Relaxed structures: P6422 TaSi2(0001) on P-3m1 La2O3(0001)

3 cells of TaSi2(0001) on 4 of La2O3(0001), with [01-10] along [11-20]; the film is strained by −5.0% and −5.0% in the plane and +2.4% along its normal. The learned potential PET-MAD placed the film on the substrate, for up to three pairs of terminations. DFT then relaxed up to 6 Å on each side of the interface, with the rest of the substrate held and the rest of the film rigid, and the same atoms of each slab alone.

The interface (24 La, 36 O, 36 Si and 18 Ta atoms), relaxed in r2SCAN+rVV10:
114
Lattice="7.8482 0 0 -3.9241 6.7967 0 0 0 43.2" pbc="T T F"
O -0.001 2.262 6.556
O 3.923 2.262 6.556
O -1.963 5.66 6.556
O 1.961 5.66 6.556
La 1.959 1.127 7.184
La 5.883 1.127 7.184
La -0.003 4.525 7.184
La 3.921 4.525 7.184
O 0.003 0.007 8.719
O 3.927 0.007 8.719
O -1.959 3.405 8.719
O 1.965 3.405 8.719
La -0.003 2.263 10.213
La 3.921 2.263 10.213
La -1.965 5.662 10.213
La 1.959 5.662 10.213
O 1.964 1.134 10.886
O 5.888 1.134 10.886
O 0.002 4.532 10.886
O 3.926 4.532 10.886
O 0 2.266 12.652
O 3.924 2.266 12.652
O -1.962 5.664 12.652
O 1.962 5.664 12.652
La 1.962 1.133 13.31
La 5.886 1.133 13.31
La 0 4.531 13.31
La 3.924 4.531 13.31
O 0 0 14.801
O 3.924 0 14.801
O -1.962 3.398 14.801
O 1.962 3.398 14.801
La 0 2.266 16.291
La 3.924 2.266 16.291
La -1.962 5.664 16.291
La 1.962 5.664 16.291
O 1.962 1.133 16.949
O 5.886 1.133 16.949
O 0 4.531 16.949
O 3.924 4.531 16.949
O 1.966 5.673 18.623
O -0.01 2.203 18.817
O 3.933 2.278 18.805
O -1.957 5.717 18.843
La 5.846 1.046 19.402
La 0.048 4.514 19.416
La 3.88 4.582 19.421
La 1.984 1.183 19.456
O 2.185 3.792 20.872
O 0.176 6.367 20.969
O 3.368 6.736 21.081
O -1.746 3.516 21.209
O 1.773 1.161 21.865
La -1.827 5.774 22.361
La -0.413 2.007 22.509
La 1.845 5.629 22.555
La 3.39 2.557 22.758
O 5.225 1.1 23.355
O 4.16 4.919 23.422
O 1.182 3.42 23.468
Si 2.188 0.735 25.262
Si -0.456 5.436 25.256
Ta 4.956 0.911 25.367
Ta 0.989 3.163 25.44
Ta 4.657 5.271 25.375
Si -0.307 0.901 25.601
Si -1.594 3.167 25.616
Si 3.517 2.971 25.796
Si 2.13 5.458 25.778
Ta -1.052 6.5 27.665
Si 1.563 1.926 27.769
Ta -1.03 1.985 27.828
Si 4.246 1.957 27.82
Si -2.375 4.228 27.764
Si 0.286 4.297 27.78
Si -3.628 6.529 27.773
Si 1.521 6.524 27.821
Ta 2.886 4.245 27.877
Si 0.298 1.934 30.035
Ta 2.88 1.985 30.039
Ta -1.041 4.244 30.047
Si 1.534 4.294 30.044
Si -2.353 6.546 29.999
Si 0.258 6.473 30.019
Ta 2.885 6.51 30.039
Si 5.485 2.023 30.052
Si 4.225 4.205 30.052
Si -0.34 0.843 32.273
Ta 4.844 0.849 32.268
Si 2.178 0.855 32.27
Si -1.746 3.12 32.27
Ta 0.92 3.115 32.268
Si 3.584 3.108 32.273
Ta -3.004 5.38 32.268
Si -0.34 5.374 32.273
Si 2.178 5.386 32.27
Si 1.55 1.938 34.478
Ta -1.043 1.983 34.48
Si 4.216 2.027 34.483
Si -2.374 4.203 34.478
Ta 2.881 4.249 34.48
Si 0.292 4.293 34.483
Ta -1.043 6.514 34.48
Si 1.55 6.469 34.478
Si -3.632 6.558 34.483
Ta 2.884 1.984 36.649
Ta -1.041 4.25 36.649
Ta 2.884 6.516 36.649
Si 0.291 1.989 36.745
Si 4.215 4.254 36.745
Si 0.291 6.52 36.745
Si 5.476 1.983 36.756
Si 1.552 4.248 36.756
Si -2.372 6.514 36.756

The strained slab of P6422 TaSi2(0001) alone (36 Si and 18 Ta atoms), relaxed in r2SCAN+rVV10:
54
Lattice="7.8482 0 0 -3.9241 6.7967 0 0 0 25.6" pbc="T T F"
Si -0.515 0.983 7.119
Si 2.14 0.968 7.12
Si -1.784 3.233 7.12
Si 3.409 3.248 7.119
Si -0.515 5.514 7.119
Si 2.14 5.499 7.12
Ta 4.737 0.975 7.305
Ta 0.813 3.241 7.305
Ta -3.111 5.507 7.305
Ta -1.15 2.108 9.444
Si 1.442 2.058 9.442
Si 4.106 2.158 9.442
Si -2.482 4.324 9.442
Si 0.182 4.423 9.441
Ta 2.774 4.373 9.444
Ta -1.15 6.639 9.444
Si 1.442 6.59 9.442
Si -3.742 6.689 9.441
Si 0.181 2.076 11.671
Ta 2.774 2.109 11.677
Si 5.367 2.141 11.671
Si 4.106 4.341 11.672
Ta -1.15 4.374 11.677
Si 1.443 4.407 11.671
Si 0.181 6.607 11.672
Ta 2.774 6.64 11.677
Si -2.481 6.672 11.671
Si -0.447 0.969 13.913
Si 2.071 0.981 13.91
Ta 4.737 0.976 13.908
Si -1.853 3.247 13.91
Ta 0.813 3.241 13.908
Si 3.477 3.235 13.913
Ta -3.111 5.507 13.908
Si -0.447 5.5 13.913
Si 2.071 5.512 13.91
Ta -1.15 2.11 16.121
Si 1.444 2.064 16.119
Si 4.109 2.153 16.123
Si -2.481 4.33 16.119
Si 0.185 4.419 16.123
Ta 2.774 4.375 16.121
Ta -1.15 6.641 16.121
Si 1.443 6.595 16.119
Si -3.739 6.685 16.123
Ta 2.777 2.111 18.29
Ta -1.147 4.376 18.29
Ta 2.777 6.642 18.29
Si 0.184 2.115 18.385
Si 5.37 2.109 18.396
Si 1.446 4.375 18.396
Si 4.108 4.381 18.385
Si -2.479 6.64 18.396
Si 0.184 6.646 18.385
